Relaxed surfaces of MgCu3 (Pm-3m)

Miller indices refer to the conventional cell with roughly a = 3.8 Å. A slab's termination, or an adsorbate's site, needn't be the most stable one. Unless it was free, the lattice is the bulk crystal's, which may come from another functional.

A (111) slab (12 Cu and 4 Mg atoms), relaxed in RPBE:
16
Lattice="5.4098 0 0 2.7049 4.685 0 0 0 20.9456" pbc="T T F"
Mg 5.41 3.123 6.901
Cu 1.339 0.773 7.278
Cu 4.071 0.773 7.278
Cu 2.705 3.139 7.278
Cu 5.41 1.61 9.343
Cu 4.099 3.88 9.343
Cu 6.721 3.88 9.343
Mg 2.705 1.562 9.445
Mg 0 0 11.5
Cu 4.099 2.366 11.603
Cu 6.721 2.366 11.603
Cu 5.41 4.637 11.603
Cu 1.366 0.789 13.667
Cu 4.044 0.789 13.667
Cu 2.705 3.108 13.667
Mg 5.41 3.123 14.045

A (111) slab with O added as an adsorbate (12 Cu, 4 Mg and 1 O atoms), relaxed in RPBE with the first 8 atoms held:
17
Lattice="5.4098 0 0 2.7049 4.685 0 0 0 20.9456" pbc="T T F"
Mg 5.41 3.123 5.651
Cu 1.339 0.773 6.028
Cu 4.071 0.773 6.028
Cu 2.705 3.139 6.028
Cu 5.41 1.61 8.093
Cu 4.099 3.88 8.093
Cu 6.721 3.88 8.093
Mg 2.705 1.562 8.195
Mg 2.743 4.663 10.228
Cu 4.133 2.361 10.298
Cu 5.432 4.61 10.298
Cu 6.746 2.352 10.455
Cu 4.006 0.81 12.247
Cu 1.37 0.854 12.49
Cu 2.65 3.072 12.49
Mg 5.424 3.115 12.876
O 3.879 4.007 13.619

A (111) slab with O added as an adsorbate (12 Cu, 4 Mg and 1 O atoms), relaxed in RPBE with the first 8 atoms held:
17
Lattice="5.4098 0 0 2.7049 4.685 0 0 0 20.9456" pbc="T T F"
Mg 5.41 3.123 5.651
Cu 1.339 0.773 6.028
Cu 4.071 0.773 6.028
Cu 2.705 3.139 6.028
Cu 5.41 1.61 8.093
Cu 4.099 3.88 8.093
Cu 6.721 3.88 8.093
Mg 2.705 1.562 8.195
Mg 2.705 4.679 10.244
Cu 5.41 4.649 10.315
Cu 4.128 2.353 10.36
Cu 6.692 2.353 10.36
Cu 2.705 3.065 12.288
Cu 1.299 0.781 12.49
Cu 4.111 0.781 12.49
Mg 5.41 3.069 12.924
O 2.705 0.166 13.655

A (111) slab with CO added as an adsorbate (1 C, 12 Cu, 4 Mg and 1 O atoms), relaxed in RPBE with the first 8 atoms held:
18
Lattice="5.4098 0 0 2.7049 4.685 0 0 0 20.9456" pbc="T T F"
Mg 5.41 3.123 5.651
Cu 1.339 0.773 6.028
Cu 4.071 0.773 6.028
Cu 2.705 3.139 6.028
Cu 5.41 1.61 8.093
Cu 4.099 3.88 8.093
Cu 6.721 3.88 8.093
Mg 2.705 1.562 8.195
Mg 2.705 4.684 10.236
Cu 4.09 2.361 10.378
Cu 6.732 2.357 10.378
Cu 5.408 4.65 10.377
Cu 1.388 0.799 12.5
Cu 4.034 0.795 12.496
Cu 2.706 3.093 12.496
Mg 5.413 3.123 12.751
C 0.04 0.018 13.84
O 0.015 0.005 15.032

A (111) slab with CO added as an adsorbate (1 C, 12 Cu, 4 Mg and 1 O atoms), relaxed in RPBE with the first 8 atoms held:
18
Lattice="5.4098 0 0 2.7049 4.685 0 0 0 20.9456" pbc="T T F"
Mg 5.41 3.123 5.651
Cu 1.339 0.773 6.028
Cu 4.071 0.773 6.028
Cu 2.705 3.139 6.028
Cu 5.41 1.61 8.093
Cu 4.099 3.88 8.093
Cu 6.721 3.88 8.093
Mg 2.705 1.562 8.195
Mg 2.706 4.684 10.24
Cu 6.754 2.347 10.382
Cu 4.101 2.369 10.367
Cu 5.409 4.634 10.367
Cu 1.398 0.792 12.497
Cu 4.029 0.797 12.454
Cu 2.718 3.078 12.497
Mg 5.434 3.109 12.754
C 3.039 4.492 13.899
O 2.921 4.56 15.078

A (111) slab with CO added as an adsorbate (1 C, 12 Cu, 4 Mg and 1 O atoms), relaxed in RPBE with the first 8 atoms held:
18
Lattice="5.4098 0 0 2.7049 4.685 0 0 0 20.9456" pbc="T T F"
Mg 5.41 3.123 5.651
Cu 1.339 0.773 6.028
Cu 4.071 0.773 6.028
Cu 2.705 3.139 6.028
Cu 5.41 1.61 8.093
Cu 4.099 3.88 8.093
Cu 6.721 3.88 8.093
Mg 2.705 1.562 8.195
Mg 5.397 0.008 10.244
Cu 6.72 2.367 10.321
Cu 4.084 2.341 10.359
Cu 5.424 4.662 10.359
Cu 1.328 0.804 12.371
Cu 2.673 3.133 12.371
Cu 4.005 0.811 12.533
Mg 5.381 3.14 12.692
C 3.827 0.914 14.38
O 3.761 0.952 15.538
